Relaxed structures from a DFT study of the reaction N2H4(g) → N2H3* + H* (dissociative adsorption; N2H3 goes to the Ga atom and H to the N atom) at two bonded surface atoms (bare Ga and bare N) on clean GaN(10-10)

They can include metastable forms and reference structures, such as a clean host or a free molecule. Learned potentials proposed many of the starting structures, and made any amorphous part.

A slab (Ga48H20N50), relaxed in r2SCAN+rVV10 with the first 48 atoms held:
118
Lattice="12.7076 0 0 0 10.3482 0 0 0 25" pbc="T T F"
H 0 4.658 6
H 3.177 4.658 6
H 6.354 4.658 6
H 9.531 4.658 6
H 0 9.832 6
H 3.177 9.832 6
H 6.354 9.832 6
H 9.531 9.832 6
H 0 2.281 6.529
H 3.177 2.281 6.529
H 6.354 2.281 6.529
H 9.531 2.281 6.529
H 0 7.455 6.529
H 3.177 7.455 6.529
H 6.354 7.455 6.529
H 9.531 7.455 6.529
Ga 0 0 7.483
Ga 3.177 0 7.483
Ga 6.354 0 7.483
Ga 9.531 0 7.483
N 0 1.949 7.483
N 3.177 1.949 7.483
N 6.354 1.949 7.483
N 9.531 1.949 7.483
Ga 0 5.174 7.483
Ga 3.177 5.174 7.483
Ga 6.354 5.174 7.483
Ga 9.531 5.174 7.483
N 0 7.123 7.483
N 3.177 7.123 7.483
N 6.354 7.123 7.483
N 9.531 7.123 7.483
Ga 1.589 2.587 8.4
Ga 4.765 2.587 8.4
Ga 7.942 2.587 8.4
Ga 11.119 2.587 8.4
N 1.589 4.536 8.4
N 4.765 4.536 8.4
N 7.942 4.536 8.4
N 11.119 4.536 8.4
Ga 1.589 7.761 8.4
Ga 4.765 7.761 8.4
Ga 7.942 7.761 8.4
Ga 11.119 7.761 8.4
N 1.589 9.71 8.4
N 4.765 9.71 8.4
N 7.942 9.71 8.4
N 11.119 9.71 8.4
N 1.598 1.928 10.232
N 4.76 1.925 10.207
N 7.948 1.925 10.207
N 11.11 1.928 10.232
Ga 4.763 5.129 10.245
Ga 7.945 5.129 10.245
N 1.589 7.097 10.223
N 4.759 7.095 10.216
N 7.949 7.095 10.216
N 11.118 7.097 10.223
Ga 4.758 10.318 10.232
Ga 7.95 10.318 10.232
Ga 1.592 5.126 10.25
Ga 11.116 5.126 10.25
Ga 1.59 10.313 10.25
Ga 11.118 10.313 10.25
Ga 0 2.584 11.111
Ga 3.199 2.584 11.14
Ga 6.354 2.602 11.091
Ga 9.509 2.584 11.14
Ga 6.354 7.735 11.09
Ga 0 7.761 11.105
Ga 3.178 7.758 11.108
Ga 9.53 7.758 11.108
N 6.354 9.669 11.123
N 0 4.521 11.166
N 3.18 4.522 11.171
N 6.354 4.539 11.154
N 9.528 4.522 11.171
N 0 9.698 11.173
N 3.185 9.697 11.178
N 9.523 9.697 11.178
N 6.354 1.906 12.871
N 0 1.908 13.008
N 3.206 1.913 13.039
N 9.501 1.913 13.039
N 0 7.08 12.998
N 3.189 7.082 13.004
N 6.354 7.087 12.991
N 9.519 7.082 13.004
Ga 6.354 10.32 12.962
Ga 0 5.129 13.087
Ga 3.209 5.114 13.098
Ga 6.354 5.115 13.088
Ga 9.499 5.114 13.099
Ga 0 10.31 13.099
Ga 3.178 10.321 13.091
Ga 9.53 10.321 13.091
Ga 1.601 2.729 13.635
Ga 11.107 2.729 13.634
Ga 1.592 7.896 13.629
Ga 4.773 7.909 13.63
Ga 7.935 7.909 13.63
Ga 11.116 7.896 13.629
Ga 4.837 2.672 13.782
Ga 7.871 2.672 13.782
N 1.595 4.522 13.893
N 4.78 4.507 13.917
N 7.928 4.507 13.917
N 11.113 4.522 13.893
N 1.595 9.687 13.907
N 4.797 9.715 13.922
N 7.911 9.715 13.922
N 11.113 9.687 13.907
H 5.291 0.638 15.269
H 7.417 0.639 15.273
N 5.617 1.608 15.511
N 7.09 1.609 15.512
H 5.287 1.863 16.436
H 7.418 1.868 16.437

A slab (Ga48H20N50), relaxed in r2SCAN+rVV10 with the first 48 atoms held:
118
Lattice="12.7076 0 0 0 10.3482 0 0 0 25" pbc="T T F"
H 0 4.658 6
H 3.177 4.658 6
H 6.354 4.658 6
H 9.531 4.658 6
H 0 9.832 6
H 3.177 9.832 6
H 6.354 9.832 6
H 9.531 9.832 6
H 0 2.281 6.529
H 3.177 2.281 6.529
H 6.354 2.281 6.529
H 9.531 2.281 6.529
H 0 7.455 6.529
H 3.177 7.455 6.529
H 6.354 7.455 6.529
H 9.531 7.455 6.529
Ga 0 0 7.483
Ga 3.177 0 7.483
Ga 6.354 0 7.483
Ga 9.531 0 7.483
N 0 1.949 7.483
N 3.177 1.949 7.483
N 6.354 1.949 7.483
N 9.531 1.949 7.483
Ga 0 5.174 7.483
Ga 3.177 5.174 7.483
Ga 6.354 5.174 7.483
Ga 9.531 5.174 7.483
N 0 7.123 7.483
N 3.177 7.123 7.483
N 6.354 7.123 7.483
N 9.531 7.123 7.483
Ga 1.589 2.587 8.4
Ga 4.765 2.587 8.4
Ga 7.942 2.587 8.4
Ga 11.119 2.587 8.4
N 1.589 4.536 8.4
N 4.765 4.536 8.4
N 7.942 4.536 8.4
N 11.119 4.536 8.4
Ga 1.589 7.761 8.4
Ga 4.765 7.761 8.4
Ga 7.942 7.761 8.4
Ga 11.119 7.761 8.4
N 1.589 9.71 8.4
N 4.765 9.71 8.4
N 7.942 9.71 8.4
N 11.119 9.71 8.4
N 1.594 1.927 10.22
N 4.767 1.923 10.216
N 7.934 1.927 10.224
N 11.119 1.923 10.219
Ga 1.59 5.13 10.246
Ga 4.766 5.129 10.246
Ga 7.938 5.128 10.248
Ga 11.119 5.132 10.247
N 1.587 7.096 10.22
N 4.766 7.096 10.219
N 7.943 7.096 10.221
N 11.12 7.099 10.223
Ga 1.587 10.314 10.241
Ga 4.767 10.313 10.238
Ga 7.942 10.313 10.244
Ga 11.12 10.307 10.248
Ga 0.002 2.587 11.101
Ga 3.193 2.591 11.121
Ga 6.338 2.587 11.134
Ga 9.527 2.585 11.103
Ga 3.177 7.75 11.102
Ga 0.002 7.76 11.107
Ga 6.354 7.753 11.105
Ga 9.53 7.761 11.106
N 0 4.523 11.166
N 3.178 4.528 11.163
N 6.351 4.524 11.166
N 9.531 4.522 11.164
N 0.005 9.697 11.17
N 3.179 9.687 11.153
N 6.35 9.691 11.161
N 9.529 9.697 11.167
N 3.183 1.911 12.969
N 6.343 1.91 13.002
N 9.533 1.905 12.995
N 12.703 1.905 12.993
N 0.007 7.084 13.002
N 3.177 7.082 12.998
N 6.35 7.078 12.999
N 9.53 7.08 12.998
Ga 3.171 10.319 13.036
Ga 0.007 5.133 13.091
Ga 3.199 5.118 13.091
Ga 6.327 5.114 13.095
Ga 9.526 5.131 13.087
Ga 0.002 10.31 13.092
Ga 6.364 10.317 13.059
Ga 9.531 10.308 13.092
Ga 1.598 2.72 13.603
Ga 7.935 2.724 13.618
Ga 11.119 2.732 13.629
Ga 1.594 7.911 13.636
Ga 4.765 7.896 13.633
Ga 7.939 7.898 13.632
Ga 11.119 7.899 13.634
Ga 4.754 2.667 13.847
N 1.595 4.51 13.894
N 4.76 4.511 13.922
N 7.937 4.514 13.889
N 11.12 4.522 13.892
N 1.604 9.708 13.914
N 4.762 9.699 13.906
N 7.936 9.69 13.898
N 11.122 9.689 13.898
H 4.754 0.621 15.245
N 4.602 1.603 15.59
H 2.729 0.927 15.817
H 2.909 2.537 16.145
N 3.323 1.616 16.281
H 5.311 1.805 16.29
